Relaxed point defects in Sn3O4 (P21/c)

Each is one defect in a periodic cell, named by the atoms that it adds and removes. Nearby atoms may have rearranged, and its site needn't be the most stable one. Unless it was free, the lattice is the bulk crystal's, which may come from another functional.

Ta in place of one Sn atom (O32Sn23Ta, charge +1), loosely relaxed in r2SCAN+rVV10:
56
Lattice="0 -9.6865 0 7.6651 -4.8433 5.7166 -8.6182 -4.8433 5.745" pbc="T T T"
O 0.668 -8.248 1.241
O 0.7 -3.398 1.299
O -0.816 -10.627 1.544
O -0.915 -5.823 1.563
O -2.106 -8.147 2.838
O -2.097 -3.264 2.832
O 1.686 -11.254 2.889
Sn -0.225 -7.26 2.869
O 1.652 -6.394 2.862
Sn -0.2 -2.434 2.881
Sn -5.825 -9.673 4.043
Sn 2.347 -9.677 4.067
O 0.457 -8.731 4.141
Sn -5.833 -4.819 4.05
Sn 2.343 -4.845 4.067
O 0.464 -3.889 4.165
O -1.149 -11.128 4.418
O -1.159 -6.302 4.435
Sn -3.027 -12.079 4.522
Sn 5.099 -12.075 4.52
Sn 5.086 -7.269 4.529
Sn -3.039 -7.249 4.525
O 5.859 -13.671 5.675
O -2.361 -13.64 5.707
O -6.727 -10.562 5.738
O 1.417 -10.559 5.746
Sn -8.615 -9.685 5.742
Sn -0.475 -9.685 5.727
O -2.367 -8.812 5.709
O 5.781 -8.807 5.718
O 1.413 -5.727 5.747
Sn -0.475 -4.841 5.728
O -6.807 -5.698 5.777
Sn -6.033 -12.1 6.928
Sn 2.091 -12.121 6.929
Sn -6.045 -7.294 6.934
Sn 2.078 -7.289 6.931
O 0.211 -13.069 7.021
O 0.2 -8.24 7.033
O -1.412 -15.478 7.291
O -1.405 -10.638 7.314
Sn 4.885 -14.551 7.401
Sn -3.29 -14.522 7.387
Sn -3.296 -9.694 7.389
Sn 4.876 -9.696 7.412
O 1.15 -16.105 8.622
O -2.601 -12.975 8.593
Sn -0.723 -12.109 8.586
O 1.158 -11.224 8.616
O -2.635 -8.114 8.563
Sn -0.747 -7.249 8.573
O -0.033 -13.546 9.893
O -0.131 -8.745 9.907
O -1.645 -15.974 10.158
O -1.617 -11.121 10.212
Ta -0.95 -9.684 11.457

Ta in place of one Sn atom (O32Sn23Ta, charge -1), loosely relaxed in r2SCAN+rVV10:
56
Lattice="0 -9.6865 0 7.6651 -4.8433 5.7166 -8.6182 -4.8433 5.745" pbc="T T T"
Sn 0 -4.831 0.002
O 0.672 -8.248 1.264
O 0.731 -3.404 1.335
O -0.854 -10.634 1.516
O -0.96 -5.824 1.531
O -2.095 -8.18 2.806
O -2.078 -3.302 2.801
Sn -0.206 -12.107 2.88
O 1.656 -11.188 2.928
Sn -0.244 -7.245 2.86
O 1.604 -6.332 2.893
Sn -5.788 -9.674 4.138
Sn 2.377 -9.635 4.147
Sn -5.772 -4.772 4.115
Sn 2.362 -4.832 4.138
O 0.469 -8.697 4.163
O 0.481 -3.856 4.198
Sn -3.068 -12.067 4.444
Sn 5.06 -12.073 4.448
O -1.177 -11.103 4.393
Sn 5.043 -7.251 4.434
Sn -3.07 -7.238 4.45
O -1.183 -6.279 4.412
O 5.875 -13.632 5.643
Sn -0.475 -14.518 5.734
O -2.335 -13.594 5.677
Sn -0.483 -9.67 5.721
O -2.349 -8.761 5.682
O 5.824 -8.727 5.684
O -6.77 -10.612 5.771
O 1.379 -10.585 5.771
O 1.389 -5.751 5.782
O -6.846 -5.716 5.816
Sn -6.002 -12.102 7.019
Sn 2.114 -12.093 7.008
Sn -6.014 -7.26 7.016
Sn 2.109 -7.298 7.008
O 0.234 -13.07 7.055
O 0.209 -8.238 7.051
O -1.442 -15.49 7.265
Sn 4.838 -14.567 7.343
Sn -3.326 -14.513 7.312
O -1.422 -10.645 7.287
Sn -3.325 -9.706 7.317
Sn 4.819 -9.668 7.304
O -2.609 -8.158 8.535
Sn -0.748 -16.925 8.577
O 1.121 -16.044 8.649
O -2.564 -13.01 8.558
Sn -0.714 -12.096 8.596
O 1.141 -11.164 8.657
O -0.004 -13.52 9.929
O -0.093 -8.716 9.936
O -1.677 -15.949 10.132
O -1.637 -11.09 10.18
Ta -0.956 -19.36 11.457

Ta in place of one Sn atom (O32Sn23Ta, atomic moments summing to 0.6 μB), loosely relaxed in r2SCAN+rVV10:
56
Lattice="0 -9.6865 0 7.6651 -4.8433 5.7166 -8.6182 -4.8433 5.745" pbc="T T T"
O 0.722 -8.215 1.3
O 0.638 -3.376 1.264
O -0.907 -10.68 1.549
O -0.94 -5.809 1.531
O 1.638 -6.081 2.684
Sn -0.13 -7.144 2.841
O -2.266 -3.419 2.795
Sn -0.42 -2.526 2.801
O 1.549 -11.2 2.892
O -1.872 -8.262 2.988
Sn -5.803 -9.708 4.054
O 1.148 -8.233 4.083
Sn -5.832 -4.82 4.068
Sn 2.33 -4.732 4.069
O 0.403 -3.821 4.147
O -1.432 -11.207 4.294
Ta 1.799 -9.956 4.299
Sn -3.234 -12.223 4.471
Sn 5.096 -12.073 4.534
Sn -2.965 -7.262 4.501
Sn 5.034 -7.293 4.507
O -1.088 -6.301 4.46
Sn -0.491 -14.484 5.743
Sn 7.649 -14.508 5.709
O -2.406 -13.673 5.711
O -6.746 -10.584 5.694
Sn -0.626 -9.806 5.738
O 5.743 -8.837 5.691
O 1.414 -5.631 5.744
O 5.787 -13.617 5.76
O -2.453 -8.818 5.762
O -6.753 -5.717 5.757
O 2.262 -10.725 5.922
Sn 2.027 -7.3 6.834
Sn -6.021 -12.071 6.946
Sn -6.096 -7.291 6.895
O 0.192 -12.978 6.981
O 0.153 -8.222 7.008
Sn 2.198 -12.33 7.234
O -1.406 -15.455 7.314
O -1.544 -10.69 7.336
Sn 4.777 -9.818 7.306
Sn -3.313 -14.562 7.409
Sn 4.918 -14.539 7.465
Sn -3.378 -9.669 7.462
O 1.171 -16.07 8.563
O -2.619 -13.022 8.599
Sn -0.764 -12.1 8.606
O 1.106 -11.195 8.616
O -2.61 -8.137 8.603
Sn -0.718 -7.257 8.578
O -0.029 -13.557 9.867
O -0.036 -8.715 9.888
O -1.635 -15.987 10.152
O -1.692 -11.144 10.182
Sn -0.967 -14.53 11.424
